Relaxed structures from a DFT study of these cases:
- HfCl4 adsorbed on a full inhibitor layer of butanethiol (bound by BuSH + OH* → C4H9S* + H2O; 3.1 per nm²) on amorphous Ta2O5 with 4.7 OH per nm²
- the reaction O-H* + HfCl4 → O-HfCl3* + HCl at a full inhibitor layer of butanethiol (bound by BuSH + OH* → C4H9S* + H2O; 3.1 per nm²) on amorphous Ta2O5 with 4.7 OH per nm²
- the reaction [C4H9S]* + HfCl4 → Cl* + [C4H9S]HfCl3 at a full inhibitor layer of butanethiol (bound by BuSH + OH* → C4H9S* + H2O; 3.1 per nm²) on amorphous Ta2O5 with 4.7 OH per nm²
- HfCl4 adsorbed on a full inhibitor layer of butanethiol (bound by BuSH + OH* → C4H9S* + H2O; 3.1 per nm²), less one molecule per cell, on amorphous Ta2O5 with 4.7 OH per nm²
- the reaction O-H* + HfCl4 → O-HfCl3* + HCl at a full inhibitor layer of butanethiol (bound by BuSH + OH* → C4H9S* + H2O; 3.1 per nm²), less one molecule per cell, on amorphous Ta2O5 with 4.7 OH per nm²
- the reaction [C4H9S]* + HfCl4 → Cl* + [C4H9S]HfCl3* at a full inhibitor layer of butanethiol (bound by BuSH + OH* → C4H9S* + H2O; 3.1 per nm²), less one molecule per cell, on amorphous Ta2O5 with 4.7 OH per nm²

They can include metastable forms and reference structures, such as a clean host or a free molecule. Learned potentials proposed many of the starting structures, and made any amorphous part.

A slab (C12Cl4H36HfO63S3Ta24), relaxed in r2SCAN+rVV10 with the first 49 atoms held:
143
Lattice="11.1278 0 0 -0.443 11.4116 0 0 0 30" pbc="T T F"
H 3.724 9.519 6
H 2.882 7.387 6.176
O 2.842 9.295 6.318
O 2.924 6.495 6.567
H 0.595 9.244 6.573
H 1.854 0.684 7.546
O 0.745 9.534 7.479
H 6.773 5.905 7.679
O 9.882 7.999 7.74
O 7.698 6.181 7.752
O 4.599 10.291 7.785
O 2.536 0.328 8.125
O 4.84 5.154 8.054
Ta 2.679 9.712 8.248
Ta 3.183 6.081 8.387
O 7.596 0.341 8.471
O 9.711 10.951 8.577
H 5.228 4.593 8.747
O 1.61 5.16 8.701
O 10.525 2.332 8.774
O 10.202 5.142 8.752
Ta 9.133 6.652 8.841
O 3.209 7.957 8.753
Ta 5.841 0.005 9.033
O 1.934 2.64 8.963
Ta 10.502 9.309 9.037
O 4.866 1.625 9.154
Ta 9.224 1.087 9.33
Ta 0.371 3.85 9.551
O 7.918 2.576 9.663
O 1.227 9.525 9.707
Ta 3.028 1.444 9.814
O 8.508 8.423 9.819
O 3.427 10.754 9.916
O -0.254 7.551 10.129
O 3.652 5.793 10.381
O 8.093 5.995 10.474
O 5.946 4.169 10.618
O 5.814 10.594 10.649
Ta 7.89 4.029 10.814
O 9.86 3.814 10.904
O 9.649 0.663 11.041
O 5.704 8.032 10.97
O 10.435 9.963 11.014
O 1.763 1.004 11.234
O 3.557 2.826 11.165
O 1.224 3.877 11.188
Ta 7.494 7.897 11.373
O 2.809 8.551 11.393
Ta 4.32 4.614 11.559
Ta 0.802 8.41 11.575
Ta 4.363 9.507 11.576
Ta -0.207 11.406 12.207
O 1.333 6.825 12.546
O 7.67 9.401 12.491
O 3.762 11.145 12.536
O -0.053 2.031 12.563
O 7.991 3.508 12.586
Ta 1.943 2.731 12.705
O 10.235 8.072 12.722
O 1.027 9.995 12.7
O 2.913 4.612 12.947
O 5.363 5.53 12.886
Ta 10.011 3.592 12.986
O 9.927 5.432 12.985
O 7.688 6.833 13.01
O 4.771 8.904 13.328
O 3.573 2.259 13.635
O 9.752 11.018 13.686
O 1.606 0.879 13.773
O 0.76 3.954 13.79
O 7.365 0.218 14.081
Ta 3.442 0.367 14.076
Ta 1.729 5.787 14.147
Ta 9.635 7.014 14.102
Ta 8.198 10.179 14.177
Ta 6.485 5.921 14.335
O 2.989 7.113 14.743
O 9.407 3.173 14.771
O 0.114 6.587 14.95
O 8.688 8.508 14.963
Ta 4.135 8.559 15.129
O 3.007 10.075 15.063
O 8.338 5.68 15.154
O 4.905 0.833 15.329
O 6.292 4.273 15.268
O 5.628 7.159 15.32
O 5.906 9.719 15.564
Ta 6.635 0.431 15.831
H 0.669 3.005 15.788
Ta 8.041 3.804 15.907
O 8.118 10.916 16.124
S 2.41 4.643 16.189
H 0.714 0.544 16.317
H 6.312 9.245 16.326
H 2.862 1.813 16.4
O 7.351 2.099 16.373
C 1.297 3.258 16.641
H 8.26 10.307 16.872
C 2.059 2.029 17.118
H 4.306 6.14 17.248
C 1.151 0.808 17.289
H 0.646 3.642 17.429
H 1.326 11.371 17.601
S 3.937 8.492 17.651
O 5.709 11.326 17.728
H 10.453 1.782 17.962
S 8.687 4.516 18.026
H 5.498 0.549 18.081
H 2.569 2.245 18.063
Cl 7.353 8.677 18.134
C 4.269 6.747 18.151
C 0.034 1.022 18.304
H 10.6 0.102 18.476
H 2.238 6.207 18.536
H 5.254 6.728 18.619
H 3.82 4.212 18.755
H 8.377 2.333 19.037
H 6.881 3.293 19.077
C 3.184 6.24 19.083
C 7.959 3.316 19.248
H 0.436 1.348 19.267
Hf 5.613 9.892 19.409
C 3.529 4.846 19.601
H 1.496 4.107 19.702
H 3.053 6.926 19.923
Cl 3.701 11.288 19.857
H 4.404 4.916 20.257
H 7.998 5.899 20.346
C 2.37 4.205 20.352
Cl 7.196 11.203 20.554
H 2.63 3.211 20.72
C 8.28 3.784 20.655
H 9.367 3.828 20.787
H 6.565 5.054 20.886
C 7.649 5.119 21.03
Cl 5.262 8.24 21.032
H 2.075 4.814 21.209
H 7.917 2.999 21.329
C 7.955 5.525 22.465
H 9.031 5.626 22.621
H 7.49 6.48 22.708
H 7.586 4.779 23.172

A slab (C12Cl4H36HfO63S3Ta24), relaxed in r2SCAN+rVV10 with the first 49 atoms held:
143
Lattice="11.1278 0 0 -0.443 11.4116 0 0 0 30" pbc="T T F"
H 3.724 9.519 6
H 2.882 7.387 6.176
O 2.842 9.295 6.318
O 2.924 6.495 6.567
H 0.595 9.244 6.573
H 1.854 0.684 7.546
O 0.745 9.534 7.479
H 6.773 5.905 7.679
O 9.882 7.999 7.74
O 7.698 6.181 7.752
O 4.599 10.291 7.785
O 2.536 0.328 8.125
O 4.84 5.154 8.054
Ta 2.679 9.712 8.248
Ta 3.183 6.081 8.387
O 7.596 0.341 8.471
O 9.711 10.951 8.577
H 5.228 4.593 8.747
O 1.61 5.16 8.701
O 10.525 2.332 8.774
O 10.202 5.142 8.752
Ta 9.133 6.652 8.841
O 3.209 7.957 8.753
Ta 5.841 0.005 9.033
O 1.934 2.64 8.963
Ta 10.502 9.309 9.037
O 4.866 1.625 9.154
Ta 9.224 1.087 9.33
Ta 0.371 3.85 9.551
O 7.918 2.576 9.663
O 1.227 9.525 9.707
Ta 3.028 1.444 9.814
O 8.508 8.423 9.819
O 3.427 10.754 9.916
O -0.254 7.551 10.129
O 3.652 5.793 10.381
O 8.093 5.995 10.474
O 5.946 4.169 10.618
O 5.814 10.594 10.649
Ta 7.89 4.029 10.814
O 9.86 3.814 10.904
O 9.649 0.663 11.041
O 5.704 8.032 10.97
O 10.435 9.963 11.014
O 1.763 1.004 11.234
O 3.557 2.826 11.165
O 1.224 3.877 11.188
Ta 7.494 7.897 11.373
O 2.809 8.551 11.393
Ta 4.319 4.612 11.558
Ta 0.801 8.411 11.571
Ta 4.365 9.515 11.571
Ta -0.203 11.409 12.203
O 1.307 6.814 12.517
O 7.689 9.402 12.485
O 3.759 11.167 12.51
O -0.054 2.035 12.555
O 7.993 3.496 12.582
Ta 1.941 2.729 12.71
O 10.22 8.071 12.722
O 1.018 9.991 12.701
O 2.903 4.608 12.945
O 5.359 5.518 12.89
Ta 10.006 3.582 12.99
O 9.941 5.421 12.982
O 7.677 6.821 13.005
O 4.817 8.968 13.33
O 3.561 2.263 13.649
O 9.755 11.055 13.698
O 1.601 0.874 13.767
O 0.768 3.929 13.83
O 7.299 0.116 14.137
Ta 3.437 0.357 14.061
Ta 1.705 5.777 14.12
Ta 9.617 7.005 14.094
Ta 8.22 10.178 14.17
Ta 6.471 5.918 14.345
O 2.956 7.15 14.615
O 9.381 3.155 14.763
O 0.097 6.591 14.945
O 8.665 8.495 14.959
O 2.922 10.049 14.996
O 8.325 5.66 15.145
Ta 4.09 8.56 15.089
O 6.278 4.264 15.276
O 5.617 7.192 15.288
O 4.85 0.797 15.367
O 5.689 9.737 15.8
Ta 6.571 0.379 15.904
Ta 8.018 3.772 15.908
H 1.871 2.538 16.039
O 8.063 10.815 16.141
H 0.442 3.548 16.234
S 2.473 4.861 16.243
O 7.353 2.052 16.38
H 6.159 9.234 16.511
C 1.452 3.377 16.605
H 1.481 7.964 16.709
H 8.215 10.197 16.872
S 3.699 8.246 17.555
C 1.87 8.444 17.61
H 1.656 9.513 17.567
H 0.951 0.952 17.849
O 5.818 11.369 17.839
H 10.666 1.995 17.875
H 10.486 7.42 17.932
S 8.805 4.513 17.973
C 1.406 3.043 18.085
H 5.918 4.835 18.144
C 0.517 1.829 18.344
Cl 6.897 8.521 18.303
H 6.61 0.601 18.477
H 2.414 2.851 18.466
H 5.425 3.177 18.479
H 1.018 3.907 18.637
H 7.936 2.425 18.85
C 1.275 7.793 18.844
C -0.249 7.893 18.841
H 10.584 8.949 18.797
H 1.575 6.74 18.874
C 5.653 4.142 18.953
H 3.614 4.879 18.966
C 8.094 3.413 19.284
Hf 5.034 9.828 19.322
Cl 3.063 11.151 19.284
C 4.42 4.675 19.671
H 1.678 8.268 19.743
C 0.34 1.547 19.83
C 6.834 3.991 19.9
H 10.808 0.694 20.003
H 8.896 3.329 20.018
H 10.522 6.178 20.114
C 10.262 7.239 20.07
H 9.174 7.32 20.06
H 4.652 5.61 20.186
H 1.298 1.329 20.303
H -0.089 2.412 20.341
H 4.059 3.96 20.415
H 7.065 4.961 20.351
H 6.558 3.319 20.723
Cl 6.376 11.265 20.7
H 10.628 7.708 20.986
Cl 4.52 8.35 21.052

A slab (C12H36O63S3Ta24), relaxed in r2SCAN+rVV10 with the first 49 atoms held:
138
Lattice="11.1278 0 0 -0.443 11.4116 0 0 0 30" pbc="T T F"
H 3.724 9.519 6
H 2.882 7.387 6.176
O 2.842 9.295 6.318
O 2.924 6.495 6.567
H 0.595 9.244 6.573
H 1.854 0.684 7.546
O 0.745 9.534 7.479
H 6.773 5.905 7.679
O 9.882 7.999 7.74
O 7.698 6.181 7.752
O 4.599 10.291 7.785
O 2.536 0.328 8.125
O 4.84 5.154 8.054
Ta 2.679 9.712 8.248
Ta 3.183 6.081 8.387
O 7.596 0.341 8.471
O 9.711 10.951 8.577
H 5.228 4.593 8.747
O 1.61 5.16 8.701
O 10.525 2.332 8.774
O 10.202 5.142 8.752
Ta 9.133 6.652 8.841
O 3.209 7.957 8.753
Ta 5.841 0.005 9.033
O 1.934 2.64 8.963
Ta 10.502 9.309 9.037
O 4.866 1.625 9.154
Ta 9.224 1.087 9.33
Ta 0.371 3.85 9.551
O 7.918 2.576 9.663
O 1.227 9.525 9.707
Ta 3.028 1.444 9.814
O 8.508 8.423 9.819
O 3.427 10.754 9.916
O -0.254 7.551 10.129
O 3.652 5.793 10.381
O 8.093 5.995 10.474
O 5.946 4.169 10.618
O 5.814 10.594 10.649
Ta 7.89 4.029 10.814
O 9.86 3.814 10.904
O 9.649 0.663 11.041
O 5.704 8.032 10.97
O 10.435 9.963 11.014
O 1.763 1.004 11.234
O 3.557 2.826 11.165
O 1.224 3.877 11.188
Ta 7.494 7.897 11.373
O 2.809 8.551 11.393
Ta 4.32 4.614 11.557
Ta 0.806 8.414 11.56
Ta 4.375 9.514 11.608
Ta -0.202 11.402 12.21
O 1.268 6.788 12.473
O 7.699 9.404 12.475
O 3.776 11.189 12.519
O -0.044 2.027 12.557
O 7.997 3.487 12.577
Ta 1.95 2.721 12.704
O 10.207 8.079 12.715
O 1 9.981 12.716
O 2.902 4.61 12.937
O 5.35 5.538 12.887
Ta 10.021 3.581 12.97
O 9.923 5.421 12.982
O 7.671 6.827 13.011
O 4.836 8.991 13.362
O 3.571 2.287 13.657
O 9.723 11.092 13.689
O 1.628 0.872 13.767
O 0.763 3.93 13.812
Ta 3.474 0.38 14.081
Ta 1.701 5.786 14.084
Ta 9.614 7.01 14.08
Ta 8.21 10.172 14.168
O 6.749 11.392 14.205
Ta 6.457 5.942 14.341
O 2.947 7.151 14.523
O 9.38 3.153 14.746
O 0.093 6.599 14.931
O 8.66 8.498 14.966
O 2.898 10.055 14.98
Ta 4.04 8.549 15.145
O 6.272 4.268 15.246
O 8.314 5.673 15.154
O 5.606 7.206 15.302
O 4.826 0.824 15.443
H 1.778 2.581 15.833
Ta 8.013 3.775 15.866
Ta 6.545 0.363 16.008
O 5.552 9.756 16.032
O 8.086 10.839 16.138
S 2.453 4.859 16.227
H 0.406 3.576 16.293
O 7.353 2.07 16.351
C 1.448 3.356 16.529
H 1.294 7.996 16.489
H 8.337 10.26 16.864
H 5.558 9.502 16.967
H 1.574 9.531 17.327
H 1.07 0.815 17.416
C 1.699 8.447 17.397
S 3.503 8.098 17.474
H 10.204 7.591 17.644
H 10.813 1.79 17.854
O 5.949 11.409 17.91
C 1.557 2.842 17.952
S 8.808 4.489 17.967
C 0.725 1.574 18.129
H 5.924 4.919 18.105
H 2.605 2.639 18.2
H 10.412 9.191 18.342
H 5.366 3.284 18.408
C 10.599 8.123 18.518
H 6.668 0.597 18.605
C 0.977 7.886 18.609
H 1.213 3.614 18.65
H 1.173 6.811 18.677
H 7.822 2.435 18.755
C 5.625 4.229 18.903
H 3.603 5.004 18.907
C 8.035 3.393 19.231
C 0.786 1.018 19.545
H 1.374 8.344 19.521
C 4.406 4.798 19.615
H 0.182 0.114 19.651
H 8.786 7.803 19.683
H 1.812 0.765 19.822
C 9.866 7.672 19.774
C 6.794 4.013 19.855
H 8.816 3.238 19.977
H 10.054 6.614 19.968
H 4.655 5.738 20.113
H 0.421 1.751 20.268
H 7.066 4.965 20.322
H 4.031 4.105 20.373
H 10.205 8.236 20.646
H 6.479 3.349 20.671

A slab (C12H36O63S3Ta24), relaxed in r2SCAN+rVV10 with the first 49 atoms held:
138
Lattice="11.1278 0 0 -0.443 11.4116 0 0 0 30" pbc="T T F"
H 3.724 9.519 6
H 2.882 7.387 6.176
O 2.842 9.295 6.318
O 2.924 6.495 6.567
H 0.595 9.244 6.573
H 1.854 0.684 7.546
O 0.745 9.534 7.479
H 6.773 5.905 7.679
O 9.882 7.999 7.74
O 7.698 6.181 7.752
O 4.599 10.291 7.785
O 2.536 0.328 8.125
O 4.84 5.154 8.054
Ta 2.679 9.712 8.248
Ta 3.183 6.081 8.387
O 7.596 0.341 8.471
O 9.711 10.951 8.577
H 5.228 4.593 8.747
O 1.61 5.16 8.701
O 10.525 2.332 8.774
O 10.202 5.142 8.752
Ta 9.133 6.652 8.841
O 3.209 7.957 8.753
Ta 5.841 0.005 9.033
O 1.934 2.64 8.963
Ta 10.502 9.309 9.037
O 4.866 1.625 9.154
Ta 9.224 1.087 9.33
Ta 0.371 3.85 9.551
O 7.918 2.576 9.663
O 1.227 9.525 9.707
Ta 3.028 1.444 9.814
O 8.508 8.423 9.819
O 3.427 10.754 9.916
O -0.254 7.551 10.129
O 3.652 5.793 10.381
O 8.093 5.995 10.474
O 5.946 4.169 10.618
O 5.814 10.594 10.649
Ta 7.89 4.029 10.814
O 9.86 3.814 10.904
O 9.649 0.663 11.041
O 5.704 8.032 10.97
O 10.435 9.963 11.014
O 1.763 1.004 11.234
O 3.557 2.826 11.165
O 1.224 3.877 11.188
Ta 7.494 7.897 11.373
O 2.809 8.551 11.393
Ta 4.316 4.611 11.555
Ta 0.804 8.421 11.564
Ta 4.365 9.517 11.563
Ta -0.216 11.395 12.232
O 1.307 6.81 12.507
O 7.654 9.398 12.495
O 3.787 11.166 12.538
O -0.035 2.026 12.581
O 8.001 3.517 12.588
Ta 1.956 2.72 12.709
O 10.215 8.062 12.711
O 1.007 9.977 12.717
O 2.909 4.615 12.939
O 5.371 5.519 12.873
Ta 10.02 3.588 12.984
O 9.948 5.417 13.026
O 7.696 6.82 13.014
O 4.825 8.927 13.289
O 3.587 2.291 13.665
O 9.703 11.011 13.664
O 1.653 0.865 13.772
O 0.789 3.934 13.837
Ta 3.511 0.393 14.097
Ta 1.707 5.801 14.103
Ta 9.624 7.043 14.113
O 7.371 0.258 14.181
Ta 8.123 10.197 14.189
Ta 6.496 5.889 14.318
O 2.978 7.167 14.593
O 9.396 3.124 14.762
O 0.117 6.623 14.941
O 8.691 8.52 14.997
O 3.034 10.068 15.035
Ta 4.143 8.545 15.066
O 6.32 4.215 15.224
O 8.332 5.675 15.18
O 5.629 7.132 15.29
O 4.944 0.824 15.377
O 6.053 9.682 15.448
H 1.487 2.81 15.731
Ta 8.054 3.773 15.894
Ta 6.653 0.423 16.006
S 2.561 4.92 16.232
H 6.377 9.166 16.199
O 8.201 10.964 16.156
H 2.258 0.578 16.486
O 7.391 2.106 16.512
C 1.771 3.326 16.648
H 8.497 10.42 16.891
H 3.708 2.494 17.04
H 0.845 3.55 17.186
H 4.823 6.271 17.33
H 0.086 1.235 17.4
C 2.242 0.991 17.506
C 2.704 2.446 17.472
S 3.96 8.512 17.527
O 5.78 11.137 17.711
H 5.243 10.338 17.907
S 8.784 4.58 17.981
H 2.963 0.395 18.074
C 0.836 0.789 18.058
C 4.85 7.015 18.123
H 0.161 11.138 18.152
H 5.893 7.286 18.308
H 9.251 2.255 18.485
H 2.78 2.837 18.493
H 0.737 1.246 19.047
H 4.929 4.456 18.956
C 8.858 3.085 19.069
H 3.162 6.207 19.154
H 7.834 2.848 19.362
C 4.211 6.436 19.371
C 4.936 5.161 19.796
H 10.739 3.651 19.938
H 5.99 5.39 19.993
H 4.22 7.168 20.185
C 9.736 3.366 20.276
H 9.048 5.366 20.66
H 9.848 2.422 20.824
H 3.267 4.24 20.825
C 4.308 4.511 21.02
C 9.184 4.432 21.214
H 4.84 3.603 21.311
H 8.187 4.128 21.553
H 4.316 5.191 21.875
H -0.049 5.013 22.087
C 10.092 4.674 22.411
H 10.232 3.759 22.991
H 9.681 5.433 23.077

A slab (C12H36O63S3Ta24), relaxed in r2SCAN+rVV10 with the first 49 atoms held:
138
Lattice="11.1278 0 0 -0.443 11.4116 0 0 0 30" pbc="T T F"
H 3.724 9.519 6
H 2.882 7.387 6.176
O 2.842 9.295 6.318
O 2.924 6.495 6.567
H 0.595 9.244 6.573
H 1.854 0.684 7.546
O 0.745 9.534 7.479
H 6.773 5.905 7.679
O 9.882 7.999 7.74
O 7.698 6.181 7.752
O 4.599 10.291 7.785
O 2.536 0.328 8.125
O 4.84 5.154 8.054
Ta 2.679 9.712 8.248
Ta 3.183 6.081 8.387
O 7.596 0.341 8.471
O 9.711 10.951 8.577
H 5.228 4.593 8.747
O 1.61 5.16 8.701
O 10.525 2.332 8.774
O 10.202 5.142 8.752
Ta 9.133 6.652 8.841
O 3.209 7.957 8.753
Ta 5.841 0.005 9.033
O 1.934 2.64 8.963
Ta 10.502 9.309 9.037
O 4.866 1.625 9.154
Ta 9.224 1.087 9.33
Ta 0.371 3.85 9.551
O 7.918 2.576 9.663
O 1.227 9.525 9.707
Ta 3.028 1.444 9.814
O 8.508 8.423 9.819
O 3.427 10.754 9.916
O -0.254 7.551 10.129
O 3.652 5.793 10.381
O 8.093 5.995 10.474
O 5.946 4.169 10.618
O 5.814 10.594 10.649
Ta 7.89 4.029 10.814
O 9.86 3.814 10.904
O 9.649 0.663 11.041
O 5.704 8.032 10.97
O 10.435 9.963 11.014
O 1.763 1.004 11.234
O 3.557 2.826 11.165
O 1.224 3.877 11.188
Ta 7.494 7.897 11.373
O 2.809 8.551 11.393
Ta 4.317 4.613 11.559
Ta 0.804 8.423 11.563
Ta 4.365 9.517 11.563
Ta -0.216 11.398 12.23
O 1.306 6.812 12.507
O 7.66 9.399 12.488
O 3.793 11.169 12.528
O -0.038 2.028 12.578
O 8.001 3.504 12.584
Ta 1.955 2.721 12.708
O 10.211 8.062 12.711
O 1.007 9.978 12.715
O 2.902 4.618 12.933
O 5.363 5.517 12.894
Ta 10.016 3.587 12.982
O 9.933 5.417 13.024
O 7.676 6.825 13.026
O 4.823 8.918 13.291
O 3.582 2.297 13.666
O 9.709 11.014 13.666
O 1.649 0.867 13.763
O 0.782 3.936 13.835
Ta 3.509 0.391 14.087
Ta 1.697 5.797 14.1
Ta 9.615 7.041 14.11
O 7.368 0.244 14.163
Ta 8.132 10.195 14.183
Ta 6.479 5.898 14.346
O 2.973 7.158 14.603
O 9.398 3.131 14.763
O 0.108 6.617 14.941
O 8.689 8.519 14.997
O 3.025 10.064 14.989
Ta 4.135 8.539 15.067
O 6.324 4.216 15.233
O 8.322 5.683 15.191
O 4.942 0.814 15.366
O 5.596 7.112 15.356
O 6.04 9.675 15.454
H 1.356 2.849 15.781
Ta 8.064 3.777 15.902
Ta 6.655 0.42 15.988
O 8.199 10.961 16.145
S 2.567 4.902 16.21
H 6.361 9.17 16.214
H 2.126 0.588 16.354
O 7.402 2.1 16.486
C 1.767 3.325 16.673
H 3.718 2.451 16.837
H 8.498 10.417 16.879
H 0.922 3.569 17.323
C 2.28 0.944 17.386
C 2.76 2.393 17.361
S 3.836 8.713 17.508
H 0.14 1.246 17.63
H 4.647 6.438 17.605
O 5.794 11.157 17.707
H 3.061 0.309 17.813
H 5.219 10.378 17.894
S 8.837 4.567 17.983
C 0.967 0.736 18.132
H 0.274 11.087 18.193
H 2.943 2.737 18.385
C 4.366 7.176 18.356
H 8.996 2.19 18.478
H 2.354 6.502 18.561
H 6.211 3.543 19.027
H 5.244 7.411 18.963
H 6.582 1.828 19.064
C 9.017 3.094 19.087
H 4.003 4.653 19.124
H 1.037 1.127 19.151
C 3.223 6.648 19.208
H 10.017 3.196 19.511
C 6.554 2.732 19.678
H 1.606 4.448 19.751
C 3.577 5.325 19.878
H 2.942 7.391 19.962
C 7.959 3.042 20.177
H 4.568 2.317 20.442
C 2.359 4.668 20.514
H 4.358 5.483 20.629
H 7.963 3.981 20.74
C 5.569 2.531 20.821
H 8.271 2.257 20.879
H 2.618 3.732 21.013
H 1.895 5.325 21.253
H 5.87 1.692 21.453
H 5.503 3.418 21.455

A slab (C12Cl4H36HfO63S3Ta24), relaxed in r2SCAN+rVV10 with the first 49 atoms held:
143
Lattice="11.1278 0 0 -0.443 11.4116 0 0 0 30" pbc="T T F"
H 3.724 9.519 6
H 2.882 7.387 6.176
O 2.842 9.295 6.318
O 2.924 6.495 6.567
H 0.595 9.244 6.573
H 1.854 0.684 7.546
O 0.745 9.534 7.479
H 6.773 5.905 7.679
O 9.882 7.999 7.74
O 7.698 6.181 7.752
O 4.599 10.291 7.785
O 2.536 0.328 8.125
O 4.84 5.154 8.054
Ta 2.679 9.712 8.248
Ta 3.183 6.081 8.387
O 7.596 0.341 8.471
O 9.711 10.951 8.577
H 5.228 4.593 8.747
O 1.61 5.16 8.701
O 10.525 2.332 8.774
O 10.202 5.142 8.752
Ta 9.133 6.652 8.841
O 3.209 7.957 8.753
Ta 5.841 0.005 9.033
O 1.934 2.64 8.963
Ta 10.502 9.309 9.037
O 4.866 1.625 9.154
Ta 9.224 1.087 9.33
Ta 0.371 3.85 9.551
O 7.918 2.576 9.663
O 1.227 9.525 9.707
Ta 3.028 1.444 9.814
O 8.508 8.423 9.819
O 3.427 10.754 9.916
O -0.254 7.551 10.129
O 3.652 5.793 10.381
O 8.093 5.995 10.474
O 5.946 4.169 10.618
O 5.814 10.594 10.649
Ta 7.89 4.029 10.814
O 9.86 3.814 10.904
O 9.649 0.663 11.041
O 5.704 8.032 10.97
O 10.435 9.963 11.014
O 1.763 1.004 11.234
O 3.557 2.826 11.165
O 1.224 3.877 11.188
Ta 7.494 7.897 11.373
O 2.809 8.551 11.393
Ta 4.359 9.511 11.549
Ta 4.319 4.615 11.561
Ta 0.795 8.414 11.577
Ta -0.215 11.401 12.224
O 7.656 9.398 12.489
O -0.037 2.027 12.574
O 7.995 3.507 12.584
O 1.339 6.83 12.552
O 3.797 11.119 12.557
Ta 1.955 2.721 12.706
O 10.228 8.058 12.717
O 1.017 9.986 12.707
O 5.363 5.535 12.882
Ta 10.014 3.59 12.984
O 2.912 4.611 12.951
O 9.935 5.423 12.998
O 7.683 6.827 13.015
O 4.783 8.849 13.3
O 3.605 2.256 13.621
O 9.72 11.025 13.671
O 1.642 0.871 13.78
O 0.771 3.945 13.803
Ta 3.492 0.377 14.098
Ta 1.709 5.784 14.141
Ta 9.614 7.026 14.11
O 7.348 0.216 14.154
Ta 8.146 10.203 14.185
Ta 6.488 5.895 14.338
O 2.983 7.116 14.747
O 9.407 3.152 14.769
O 0.104 6.588 14.951
O 8.681 8.508 14.969
O 3.032 10.04 15.041
Ta 4.167 8.536 15.059
O 6.305 4.216 15.218
O 8.331 5.667 15.155
O 4.906 0.802 15.387
O 5.609 7.093 15.364
O 5.986 9.645 15.489
H 0.554 3.18 15.882
Ta 8.036 3.766 15.902
Ta 6.628 0.399 15.993
O 8.156 10.914 16.144
H 0.506 0.716 16.211
S 2.421 4.685 16.209
H 6.372 9.148 16.23
H 2.731 1.85 16.267
O 7.373 2.09 16.453
C 1.263 3.35 16.69
H 8.367 10.315 16.876
C 1.978 2.052 17.04
C 1.009 0.875 17.172
H 1.143 11.378 17.374
H 0.704 3.728 17.548
H 4.094 6.203 17.459
S 4.059 8.588 17.673
O 5.805 11.159 17.704
H 10.424 1.903 18.018
H 2.551 2.176 17.966
S 8.66 4.585 18.001
C -0.034 1.076 18.264
C 4.01 6.867 18.318
H 10.479 0.183 18.399
H 1.885 6.634 18.395
Cl 7.668 8.665 18.413
H 3.133 10.066 18.802
H 4.892 6.747 18.947
H 3.077 4.478 19.035
H 6.951 3.243 19.072
C 2.732 6.597 19.089
H 0.436 1.302 19.225
H 8.536 2.46 19.152
C 8.01 3.404 19.277
Hf 5.866 9.955 19.274
H 0.661 4.825 19.641
Cl 3.321 11.122 19.62
C 2.784 5.234 19.771
H 2.579 7.377 19.842
H 7.669 6.017 20.166
C 1.449 4.855 20.399
H 3.568 5.248 20.536
Cl 7.367 0.111 20.659
C 8.226 3.997 20.659
H 9.294 4.186 20.812
H 6.36 5.051 20.814
H 1.494 3.876 20.879
C 7.428 5.268 20.927
Cl 5.1 8.476 20.987
H 1.148 5.585 21.154
H 7.941 3.221 21.38
C 7.698 5.847 22.308
H 8.757 6.082 22.431
H 7.131 6.765 22.464
H 7.42 5.144 23.096
